Relaxed structures: Pnma Cr3C2(100) on R-3m CuAlO2(01-12)

1 cell of Cr3C2(100) on 2 of CuAlO2(01-12), with [010] along [2-1-10]; the film is strained by +3.3% and +1.6% in the plane and −1.9% along its normal. The learned potential PET-MAD placed the film on the substrate, for up to three pairs of terminations. DFT then relaxed up to 6 Å on each side of the interface, with the rest of the substrate held and the rest of the film rigid, and the same atoms of each slab alone.

The interface (16 Al, 16 C, 24 Cr, 16 Cu and 32 O atoms), relaxed in r2SCAN+rVV10:
104
Lattice="2.8343 0 0 0 11.7613 0 0 0 43.2" pbc="T T F"
O 1.416 2.818 7.129
O 1.416 8.699 7.129
Cu 1.417 1.032 7.618
Cu 1.417 6.912 7.618
Al 2.834 3.791 7.694
Al 2.834 9.671 7.694
O 1.416 5.087 8.039
O 1.416 10.967 8.039
O 2.833 3.541 9.527
O 2.833 9.421 9.527
Cu 0.001 1.752 9.999
Al 1.416 4.711 9.969
Cu 0.001 7.633 9.999
Al 1.416 10.591 9.969
O 2.834 5.853 10.476
O 2.834 11.734 10.476
O 1.417 4.255 11.825
O 1.417 10.135 11.825
Cu 1.417 2.466 12.334
Al 0 5.406 12.334
Cu 1.417 8.346 12.334
Al 0 11.286 12.334
O 1.417 0.677 12.853
O 1.417 6.558 12.853
O 0 4.937 14.174
O 0 10.818 14.174
Al 1.417 0.208 14.692
Cu 0 3.148 14.692
Al 1.417 6.089 14.692
Cu 0 9.029 14.692
O 0 1.36 15.21
O 0 7.241 15.21
O 1.417 5.62 16.532
O 1.417 11.501 16.532
Al 0 0.891 17.05
Cu 1.417 3.832 17.05
Al 0 6.772 17.05
Cu 1.417 9.712 17.05
O 1.417 2.043 17.568
O 1.417 7.924 17.568
O 0 0.422 18.889
O 0 6.303 18.889
Al 1.417 1.574 19.407
Cu 0 4.515 19.407
Al 1.417 7.455 19.407
Cu 0 10.395 19.407
O 0 2.72 19.943
O 0 8.616 19.919
O 1.417 6.986 21.205
O 1.417 1.105 21.297
Cu 1.417 5.199 21.639
Al 0 8.109 21.738
Cu 1.417 11.058 21.743
Al 0 2.246 21.811
O 1.417 3.471 22.265
O 1.417 9.281 22.304
O 0 7.54 23.514
O 0 1.95 23.693
Al 1.417 8.612 24.042
Al 1.417 3.186 24.088
O 2.834 4.108 24.857
O 0 9.631 24.869
Cu 2.834 6.188 25.205
Cu 0 0.929 25.361
Cr 1.417 10.633 26.252
Cr 0 8.457 26.459
C 1.417 1.778 26.832
Cr 2.834 3.259 26.809
Cr 1.417 6.522 27.316
C 1.417 4.465 27.572
C 0 10.365 27.622
Cr 0 0.682 27.756
Cr 1.417 8.963 28.212
C 0 7.392 28.365
Cr 1.417 2.797 28.84
Cr 2.834 5.048 28.79
C 1.417 0.442 29.398
Cr 0 10.651 29.609
Cr 1.417 7.189 29.93
C 2.833 3.331 30.209
C 1.417 9.301 30.212
Cr 2.834 1.287 30.523
Cr 1.416 4.701 30.8
C 2.834 6.228 30.931
Cr 0.001 8.677 31.467
Cr 1.417 11.011 31.638
C 1.417 1.556 32.161
Cr 2.832 3.143 32.226
Cr 1.417 6.601 32.481
C 1.416 4.526 32.781
C 0.001 10.483 33.022
Cr 0.001 0.741 33.3
C 0 7.541 33.516
Cr 1.417 9.073 33.47
Cr 0.001 5.13 34.129
Cr 1.417 2.928 34.256
C 1.417 0.357 35.012
Cr 0 10.541 35.023
Cr 1.419 7.206 35.11
C 1.41 9.183 35.387
C 0 3.456 35.532
Cr 2.834 1.462 35.642
C 0 6.168 35.951
Cr 1.417 4.779 36.108

The strained slab of Pnma Cr3C2(100) alone (16 C and 24 Cr atoms), relaxed in r2SCAN+rVV10:
40
Lattice="2.8343 0 0 0 11.7613 0 0 0 23.04" pbc="T T F"
Cr 0.001 8.667 6.698
Cr 1.417 10.925 6.683
Cr 0.001 3.119 7.175
C 1.418 1.699 7.27
Cr 1.418 6.527 7.502
C 1.418 4.496 7.714
C 0 10.436 7.901
Cr 0.001 0.708 8.151
Cr 1.418 8.985 8.409
C 0.001 7.36 8.501
Cr 0.001 5.028 9.006
Cr 1.417 2.857 9.15
C 1.418 0.394 9.802
Cr 0.001 10.633 9.92
Cr 1.418 7.198 10.141
C 0 3.372 10.501
C 1.418 9.264 10.453
Cr 0 1.311 10.821
Cr 1.417 4.736 11.058
C 0.001 6.283 11.175
Cr 0.002 8.697 11.738
Cr 1.418 11.031 11.91
C 1.418 1.575 12.432
Cr 2.833 3.163 12.498
Cr 1.418 6.62 12.752
C 1.417 4.546 13.052
C 0.002 10.503 13.293
Cr 0.001 0.76 13.572
Cr 1.418 9.092 13.742
C 0.001 7.561 13.788
Cr 0.002 5.149 14.401
Cr 1.418 2.947 14.527
C 1.418 0.377 15.283
Cr 0.001 10.561 15.295
Cr 1.42 7.225 15.382
C 1.411 9.202 15.658
C 0.001 3.476 15.803
Cr 0 1.482 15.913
C 0.001 6.187 16.222
Cr 1.418 4.799 16.379

The interface (16 Al, 16 C, 24 Cr, 16 Cu and 32 O atoms), relaxed in r2SCAN+rVV10:
104
Lattice="2.8343 0 0 0 11.7613 0 0 0 43.2" pbc="T T F"
O 1.416 2.818 7.21
O 1.416 8.699 7.21
Cu 1.417 1.032 7.699
Cu 1.417 6.912 7.699
Al 2.834 3.791 7.775
Al 2.834 9.671 7.775
O 1.416 5.087 8.12
O 1.416 10.967 8.12
O 2.833 3.541 9.608
O 2.833 9.421 9.608
Al 1.416 4.711 10.05
Al 1.416 10.591 10.05
Cu 0.001 1.752 10.08
Cu 0.001 7.633 10.08
O 2.834 5.853 10.558
O 2.834 11.734 10.558
O 1.417 4.255 11.906
O 1.417 10.135 11.906
Cu 1.417 2.466 12.415
Al 0 5.406 12.415
Cu 1.417 8.346 12.415
Al 0 11.286 12.415
O 1.417 0.677 12.934
O 1.417 6.558 12.934
O 0 4.937 14.255
O 0 10.818 14.255
Al 1.417 0.208 14.773
Cu 0 3.148 14.773
Al 1.417 6.089 14.773
Cu 0 9.029 14.773
O 0 1.36 15.291
O 0 7.241 15.291
O 1.417 5.62 16.613
O 1.417 11.501 16.613
Al 0 0.891 17.131
Cu 1.417 3.832 17.131
Al 0 6.772 17.131
Cu 1.417 9.712 17.131
O 1.417 2.043 17.649
O 1.417 7.924 17.649
O 0 0.422 18.97
O 0 6.303 18.97
Al 1.417 1.574 19.488
Cu 0 4.515 19.488
Al 1.417 7.455 19.488
Cu 0 10.395 19.488
O 0 2.726 20.003
O 0 8.618 20.006
O 1.417 1.094 21.33
O 1.417 7.002 21.332
Al 0 2.249 21.843
Cu 1.417 5.186 21.823
Al 0 8.173 21.84
Cu 1.417 11.092 21.879
O 1.417 3.374 22.35
O 1.417 9.32 22.391
O 0 1.752 23.734
O 0 7.72 23.674
Cu 0.001 5.923 23.968
Al 1.418 2.915 24.215
Al 1.417 8.809 24.243
Cu 0 11.684 24.253
O 0.001 4.188 24.503
O 0 9.894 24.899
Cr 1.419 4.804 26.019
C 1.418 2.796 26.373
Cr 0.001 1.3 26.497
Cr 1.419 9.683 26.754
C 1.418 11.735 27.035
C 0.001 5.717 27.055
Cr 1.419 7.123 27.483
Cr 0.001 3.639 27.576
C 0.002 8.717 27.631
Cr 0.001 11.071 28.259
Cr 1.418 1.581 28.411
C 1.419 4.049 29.068
Cr 0.002 5.597 29.101
Cr 1.419 8.98 29.292
C 1.419 6.964 29.541
C 0.001 1.02 29.736
Cr 0.001 3.108 30.109
C 0.001 9.863 30.344
Cr 1.418 11.429 30.282
Cr 0.002 7.458 30.953
Cr 1.419 5.16 31.073
C 1.419 2.809 31.64
Cr 2.833 1.222 31.714
Cr 1.419 9.54 31.933
C 1.417 11.609 32.263
C 0.002 5.646 32.501
Cr 0.002 3.63 32.764
C 0.002 8.556 32.932
Cr 1.419 7.047 32.955
Cr 0.002 11.029 33.64
Cr 1.418 1.45 33.744
C 1.418 4.082 34.489
Cr 0.003 5.575 34.507
Cr 1.421 9.003 34.48
C 0.002 0.913 35.02
Cr 0.001 2.931 35.088
C 1.418 6.981 35.07
C 0.002 9.89 35.532
Cr 1.42 11.371 35.594
Cr 2.834 7.938 35.995

The strained slab of Pnma Cr3C2(100) alone (16 C and 24 Cr atoms), relaxed in r2SCAN+rVV10:
40
Lattice="2.8343 0 0 0 11.7613 0 0 0 23.04" pbc="T T F"
Cr 1.421 4.642 6.521
Cr 0.003 1.291 6.934
C 1.42 2.753 7.014
C 0.003 5.588 7.476
C 1.42 11.747 7.524
Cr 1.421 9.624 7.552
C 0.004 8.392 7.709
Cr 1.421 7.015 7.973
Cr 0.003 3.625 8.136
Cr 0.003 11.245 8.82
Cr 1.42 1.616 8.909
C 1.421 4.095 9.626
Cr 0.004 5.617 9.579
Cr 1.421 9.046 9.744
C 1.421 7.019 10.025
C 0.003 1.072 10.258
Cr 0.003 3.122 10.638
C 0.003 9.879 10.796
Cr 1.42 11.457 10.802
Cr 0.004 7.475 11.466
Cr 1.421 5.176 11.586
Cr 0.001 1.238 12.226
C 1.42 2.825 12.153
Cr 1.421 9.557 12.445
C 1.419 11.626 12.776
C 0.004 5.663 13.014
Cr 0.004 3.646 13.276
C 0.004 8.573 13.445
Cr 1.421 7.063 13.467
Cr 0.004 11.046 14.153
Cr 1.42 1.466 14.257
C 1.42 4.099 15.002
Cr 0.004 5.592 15.02
Cr 1.423 9.019 14.993
C 0.004 0.93 15.533
Cr 0.003 2.947 15.601
C 1.419 6.998 15.583
C 0.004 9.907 16.045
Cr 1.422 11.388 16.107
Cr 0.002 7.954 16.508

The interface (16 Al, 16 C, 24 Cr, 16 Cu and 32 O atoms), relaxed in r2SCAN+rVV10:
104
Lattice="2.8343 0 0 0 11.7613 0 0 0 43.2" pbc="T T F"
O 1.416 2.818 7.317
O 1.416 8.699 7.317
Cu 1.417 1.032 7.805
Cu 1.417 6.912 7.805
Al 2.834 3.791 7.881
Al 2.834 9.671 7.881
O 1.416 5.087 8.226
O 1.416 10.967 8.226
O 2.833 3.541 9.715
O 2.833 9.421 9.715
Cu 0.001 1.752 10.186
Al 1.416 4.711 10.156
Cu 0.001 7.633 10.186
Al 1.416 10.591 10.156
O 2.834 5.853 10.664
O 2.834 11.734 10.664
O 1.417 4.255 12.012
O 1.417 10.135 12.012
Cu 1.417 2.466 12.522
Al 0 5.406 12.522
Cu 1.417 8.346 12.522
Al 0 11.286 12.522
O 1.417 0.677 13.04
O 1.417 6.558 13.04
O 0 4.937 14.361
O 0 10.818 14.361
Al 1.417 0.208 14.88
Cu 0 3.148 14.88
Al 1.417 6.089 14.88
Cu 0 9.029 14.88
O 0 1.36 15.398
O 0 7.241 15.398
O 1.417 5.62 16.719
O 1.417 11.501 16.719
Al 0 0.891 17.237
Cu 1.417 3.832 17.237
Al 0 6.772 17.237
Cu 1.417 9.712 17.237
O 1.417 2.043 17.755
O 1.417 7.924 17.755
O 0 0.422 19.077
O 0 6.303 19.077
Al 1.417 1.574 19.595
Cu 0 4.515 19.595
Al 1.417 7.455 19.595
Cu 0 10.395 19.595
O 0 2.733 20.103
O 0 8.596 20.118
O 1.417 1.095 21.413
O 1.417 6.983 21.476
Cu 1.417 11.055 21.841
Al 0 2.232 21.934
Cu 1.418 5.192 21.954
Al 0.001 8.151 21.99
O 1.417 3.405 22.443
O 1.418 9.292 22.427
O 0 1.781 23.744
O 0.001 7.769 23.956
Cu 0.001 5.85 24.134
Al 1.418 2.878 24.26
Al 1.418 9.213 24.308
O 0.001 10.276 24.585
O 0.001 4.08 24.832
Cu 0.001 0.444 25.165
Cr 0.001 7.358 26.113
C 1.418 8.736 26.395
Cr 1.418 4.115 26.548
C 1.418 6.149 26.853
C 0 0.176 26.971
Cr 0.001 9.877 27.093
Cr 1.419 1.621 27.273
C 0.001 3.177 27.469
Cr 0.001 5.532 28.08
Cr 1.418 7.801 28.159
C 1.419 10.22 28.731
Cr 0.002 0.002 28.808
Cr 1.419 3.403 29.082
C 1.419 1.368 29.303
C 0.001 7.231 29.492
Cr 0.001 9.287 29.778
C 0.001 4.309 30.145
Cr 1.418 5.857 30.072
Cr 0.002 1.879 30.687
Cr 1.419 11.352 30.817
C 1.419 8.981 31.341
Cr 2.834 7.425 31.498
Cr 1.419 3.998 31.733
C 1.418 6.065 32.05
C 0.003 0.154 32.129
Cr 0.003 9.846 32.44
Cr 1.419 1.549 32.663
C 0.001 3.071 32.781
Cr 0.002 5.509 33.421
Cr 1.417 7.767 33.602
C 1.419 10.097 34.061
Cr 0.001 11.679 34.138
Cr 1.418 3.406 34.412
C 1.419 1.377 34.641
C 0.001 7.206 34.841
Cr 0.003 9.282 35.09
C 0 4.388 35.309
Cr 1.419 5.845 35.374
Cr 0.002 1.78 35.909
Cr 1.412 11.429 35.908

The strained slab of Pnma Cr3C2(100) alone (16 C and 24 Cr atoms), relaxed in r2SCAN+rVV10:
40
Lattice="2.8343 0 0 0 11.7613 0 0 0 23.04" pbc="T T F"
Cr 0.004 7.358 6.656
C 1.421 8.729 6.832
Cr 1.421 3.989 7.209
C 1.421 6.031 7.255
C 0.004 2.782 7.443
C 0.004 11.697 7.381
Cr 1.422 1.35 7.681
Cr 0.004 9.748 7.687
Cr 0.004 5.58 8.58
Cr 1.421 7.669 8.656
C 1.421 10.19 9.264
Cr 0.004 11.709 9.28
Cr 1.421 3.374 9.429
C 1.422 1.355 9.712
C 0.004 7.154 10.015
Cr 0.004 9.215 10.263
C 0.004 4.188 10.526
Cr 1.421 5.777 10.551
Cr 0.004 1.851 11.116
Cr 1.422 11.292 11.3
C 1.422 8.912 11.815
Cr 0.002 7.356 11.972
Cr 1.422 3.929 12.207
C 1.421 5.996 12.524
C 0.005 0.085 12.603
Cr 0.005 9.777 12.914
Cr 1.422 1.48 13.137
C 0.004 3.002 13.255
Cr 0.004 5.44 13.895
Cr 1.42 7.698 14.077
C 1.422 10.028 14.535
Cr 0.004 11.61 14.613
Cr 1.421 3.337 14.886
C 1.422 1.308 15.115
C 0.004 7.137 15.315
Cr 0.005 9.213 15.564
C 0.003 4.319 15.784
Cr 1.422 5.776 15.848
Cr 0.004 1.711 16.383
Cr 1.415 11.36 16.382
